Relaxed crystal structures

Hg3ZrS2Cl6 (P21/c), relaxed in HSE06+D3:
{"group": "P2_1/c", "cell": {"a": 6.5, "b": 7.322, "c": 12.914, "beta": 92.16}, "sites": [["Hg", "2a", 0, 0, 0], ["Hg", "4e", 0.0055, 0.1997, 0.2621], ["Zr", "2d", 0.5, 0, 0.5], ["S", "4e", 0.1619, 0.5408, 0.6688], ["Cl", "4e", 0.1722, 0.6413, 0.9409], ["Cl", "4e", 0.3582, 0.0541, 0.6708], ["Cl", "4e", 0.3724, 0.2047, 0.9354]]}

Hg3ZrSe2Cl6 (P21/c), relaxed in HSE06+D3:
{"group": "P2_1/c", "cell": {"a": 6.494, "b": 7.468, "c": 13.133, "beta": 92.44}, "sites": [["Hg", "2a", 0, 0, 0], ["Hg", "4e", -0.0005, 0.1993, 0.2633], ["Zr", "2d", 0.5, 0, 0.5], ["Se", "4e", 0.1886, 0.5367, 0.6699], ["Cl", "4e", 0.1754, 0.644, 0.9419], ["Cl", "4e", 0.3548, 0.0562, 0.6668], ["Cl", "4e", 0.3675, 0.2129, 0.9333]]}

In2ZrS4Cl2 (P-3m1), relaxed in HSE06+D3:
{"group": "P-3m1", "cell": {"a": 3.713, "c": 17.215}, "sites": [["Zr", "1a", 0, 0, 0], ["S", "2d", "1/3", "2/3", 0.0814], ["Cl", "2d", "1/3", "2/3", 0.7529], ["In", "2c", 0, 0, 0.3446], ["S", "2d", "1/3", "2/3", 0.4161]]}

InSCl (Pmmn), relaxed in HSE06+D3:
{"group": "Pmmn", "origin": 2, "cell": {"a": 5.239, "b": 3.68, "c": 7.192}, "sites": [["In", "2b", 0.25, 0.75, 0.1434], ["S", "2a", 0.25, 0.25, 0.895], ["Cl", "2a", 0.25, 0.25, 0.3869]]}

Cd3ZrSe2Cl6 (P2), relaxed in HSE06+D3:
{"group": "P2", "cell": {"a": 5.915, "b": 18.316, "c": 6.063, "beta": 90.7}, "sites": [["Cd", "1a", 0, 0, 0], ["Cd", "1d", 0.5, 0.0065, 0.5], ["Se", "2e", 0.2489, 0.088, 0.2419], ["Se", "2e", 0.2498, 0.9203, 0.7414], ["Cd", "1c", 0.5, 0.1734, 0], ["Cd", "1b", 0, 0.1672, 0.5], ["Cd", "1c", 0.5, 0.84, 0], ["Cd", "1b", 0, 0.8325, 0.5], ["Cl", "2e", 0.2683, 0.2431, 0.7232], ["Cl", "2e", 0.2387, 0.7649, 0.228], ["Zr", "1a", 0, 0.4333, 0], ["Zr", "1b", 0, 0.5694, 0.5], ["Cl", "2e", 0.2464, 0.355, 0.1823], ["Cl", "2e", 0.2361, 0.459, 0.6747], ["Cl", "2e", 0.235, 0.5442, 0.1737], ["Cl", "2e", 0.2485, 0.6485, 0.6764]]}

Cd5Zr2S4Cl10 (P2), relaxed in HSE06+D3:
{"group": "P2", "cell": {"a": 5.826, "b": 31.254, "c": 5.982, "beta": 90.62}, "sites": [["Cd", "1c", 0.5, 0.001, 0], ["Cd", "1b", 0, 1.0005, 0.5], ["S", "2e", 0.2508, 0.0464, 0.7482], ["S", "2e", 0.2495, 0.956, 0.2484], ["Cd", "1a", 0, 0.0905, 0], ["Cd", "1d", 0.5, 0.092, 0.5], ["Cd", "1a", 0, 0.9098, 0], ["Cd", "1d", 0.5, 0.9108, 0.5], ["S", "2e", 0.2498, 0.137, 0.246], ["S", "2e", 0.2487, 0.8654, 0.7458], ["Cd", "1c", 0.5, 0.1826, 0], ["Cd", "1b", 0, 0.1804, 0.5], ["Cd", "1c", 0.5, 0.8216, 0], ["Cd", "1b", 0, 0.8185, 0.5], ["Cl", "2e", 0.2653, 0.2252, 0.7289], ["Cl", "2e", 0.241, 0.7771, 0.2329], ["Zr", "1a", 0, 0.3399, 0], ["Zr", "1b", 0, 0.4208, 0.5], ["Cl", "2e", 0.2477, 0.2937, 0.1851], ["Cl", "2e", 0.2403, 0.3556, 0.6729], ["Cl", "2e", 0.2375, 0.4056, 0.1698], ["Cl", "2e", 0.2543, 0.468, 0.6669], ["Zr", "1a", 0, 0.5796, 0], ["Zr", "1b", 0, 0.6604, 0.5], ["Cl", "2e", 0.2545, 0.5325, 0.1671], ["Cl", "2e", 0.2376, 0.5948, 0.6697], ["Cl", "2e", 0.2398, 0.6448, 0.1721], ["Cl", "2e", 0.2495, 0.7068, 0.6809]]}

Zn5Zr2Se4Cl10 (P2), relaxed in HSE06+D3:
{"group": "P2", "cell": {"a": 5.654, "b": 31.202, "c": 5.794, "beta": 90.59}, "sites": [["Zn", "1c", 0.5, 0.0003, 0], ["Zn", "1b", 0, 1.0001, 0.5], ["Se", "2e", 0.2504, 0.0445, 0.7491], ["Se", "2e", 0.2498, 0.9566, 0.2492], ["Zn", "1a", 0, 0.0879, 0], ["Zn", "1d", 0.5, 0.0886, 0.5], ["Zn", "1a", 0, 0.9119, 0], ["Zn", "1d", 0.5, 0.9125, 0.5], ["Se", "2e", 0.2495, 0.1325, 0.248], ["Se", "2e", 0.2498, 0.8686, 0.748], ["Zn", "1c", 0.5, 0.176, 0], ["Zn", "1b", 0, 0.1752, 0.5], ["Zn", "1c", 0.5, 0.8255, 0], ["Zn", "1b", 0, 0.8243, 0.5], ["Cl", "2e", 0.257, 0.2135, 0.7395], ["Cl", "2e", 0.2459, 0.7876, 0.2411], ["Zr", "1a", 0, 0.3337, 0], ["Zr", "1b", 0, 0.4179, 0.5], ["Cl", "2e", 0.2505, 0.2869, 0.1918], ["Cl", "2e", 0.2472, 0.3512, 0.6684], ["Cl", "2e", 0.2454, 0.4008, 0.1662], ["Cl", "2e", 0.2554, 0.4655, 0.6783], ["Zr", "1a", 0, 0.5821, 0], ["Zr", "1b", 0, 0.6661, 0.5], ["Cl", "2e", 0.2554, 0.5345, 0.1783], ["Cl", "2e", 0.2455, 0.5991, 0.6662], ["Cl", "2e", 0.2471, 0.6488, 0.1679], ["Cl", "2e", 0.2509, 0.7132, 0.6892]]}

Cd5Zr2Se4Cl10 (P2), relaxed in r2SCAN+rVV10:
{"group": "P2", "cell": {"a": 5.987, "b": 31.616, "c": 6.138, "beta": 90.63}, "sites": [["Cd", "1c", 0.5, 0.001, 0], ["Cd", "1b", 0, 0.9997, 0.5], ["Se", "2e", 0.2512, 0.0495, 0.7459], ["Se", "2e", 0.2493, 0.9521, 0.2464], ["Cd", "1a", 0, 0.0963, 0], ["Cd", "1d", 0.5, 0.0992, 0.5], ["Cd", "1a", 0, 0.9019, 0], ["Cd", "1d", 0.5, 0.904, 0.5], ["Se", "2e", 0.2506, 0.1467, 0.2419], ["Se", "2e", 0.2468, 0.8549, 0.7414], ["Cd", "1c", 0.5, 0.1966, 0], ["Cd", "1b", 0, 0.1918, 0.5], ["Cd", "1c", 0.5, 0.8097, 0], ["Cd", "1b", 0, 0.8035, 0.5], ["Cl", "2e", 0.2687, 0.2357, 0.7205], ["Cl", "2e", 0.2396, 0.7658, 0.2255], ["Zr", "1a", 0, 0.3436, 0], ["Zr", "1b", 0, 0.4221, 0.5], ["Cl", "2e", 0.2464, 0.2981, 0.1807], ["Cl", "2e", 0.2346, 0.3582, 0.6758], ["Cl", "2e", 0.2311, 0.4083, 0.1719], ["Cl", "2e", 0.2531, 0.469, 0.6587], ["Zr", "1a", 0, 0.5766, 0], ["Zr", "1b", 0, 0.6548, 0.5], ["Cl", "2e", 0.2532, 0.5298, 0.159], ["Cl", "2e", 0.2315, 0.5904, 0.672], ["Cl", "2e", 0.234, 0.6406, 0.1747], ["Cl", "2e", 0.2474, 0.7009, 0.6753]]}

In7Zr2Se6Cl9 (P-6), relaxed in HSE06+D3:
{"group": "P-6", "cell": {"a": 6.915, "c": 16.828}, "sites": [["In", "6l", 0.3402, 0.0095, 0.0821], ["Se", "2g", 0, 0, 0.1548], ["Se", "2h", "1/3", "2/3", 0.1521], ["Se", "2i", "2/3", "1/3", 0.1631], ["In", "1b", 0, 0, 0.5], ["Zr", "2h", "1/3", "2/3", 0.3897], ["Cl", "3k", 0.4397, 0.4655, 0.5], ["Cl", "6l", 0.2607, 0.9325, 0.3324]]}

Cd5Zr2S4Cl10 (P-3m1), relaxed in HSE06+D3:
{"group": "P-3m1", "cell": {"a": 3.74, "c": 40.603}, "sites": [["Cd", "1a", 0, 0, 0], ["Cl", "2d", "1/3", "2/3", 0.0362], ["Cl", "2c", 0, 0, 0.1084], ["Cd", "2d", "1/3", "2/3", 0.1446], ["Cl", "2d", "1/3", "2/3", 0.8192], ["Cl", "2d", "1/3", "2/3", 0.2528], ["Cd", "2d", "1/3", "2/3", 0.711], ["Cl", "2c", 0, 0, 0.3251], ["S", "2d", "1/3", "2/3", 0.6029], ["Zr", "2c", 0, 0, 0.4313], ["S", "2d", "1/3", "2/3", 0.4655]]}

Cd5Zr2S4Cl10 (P2), relaxed in r2SCAN+rVV10:
{"group": "P2", "cell": {"a": 5.854, "b": 31.229, "c": 6.031, "beta": 90.59}, "sites": [["Cd", "1c", 0.5, 0.001, 0], ["Cd", "1b", 0, 0.0002, 0.5], ["S", "2e", 0.2507, 0.0467, 0.7475], ["S", "2e", 0.2496, 0.9553, 0.2477], ["Cd", "1a", 0, 0.0911, 0], ["Cd", "1d", 0.5, 0.0928, 0.5], ["Cd", "1a", 0, 0.9085, 0], ["Cd", "1d", 0.5, 0.9099, 0.5], ["S", "2e", 0.2505, 0.138, 0.2446], ["S", "2e", 0.2477, 0.8641, 0.7442], ["Cd", "1c", 0.5, 0.1844, 0], ["Cd", "1b", 0, 0.1808, 0.5], ["Cd", "1c", 0.5, 0.821, 0], ["Cd", "1b", 0, 0.8163, 0.5], ["Cl", "2e", 0.2654, 0.2262, 0.7263], ["Cl", "2e", 0.2411, 0.7758, 0.23], ["Zr", "1a", 0, 0.3399, 0], ["Zr", "1b", 0, 0.4208, 0.5], ["Cl", "2e", 0.2491, 0.2934, 0.1833], ["Cl", "2e", 0.2401, 0.3553, 0.6727], ["Cl", "2e", 0.2375, 0.4059, 0.1698], ["Cl", "2e", 0.2549, 0.4683, 0.6659], ["Zr", "1a", 0, 0.5795, 0], ["Zr", "1b", 0, 0.6602, 0.5], ["Cl", "2e", 0.255, 0.532, 0.166], ["Cl", "2e", 0.2377, 0.5944, 0.6697], ["Cl", "2e", 0.2397, 0.645, 0.172], ["Cl", "2e", 0.25, 0.7071, 0.6796]]}
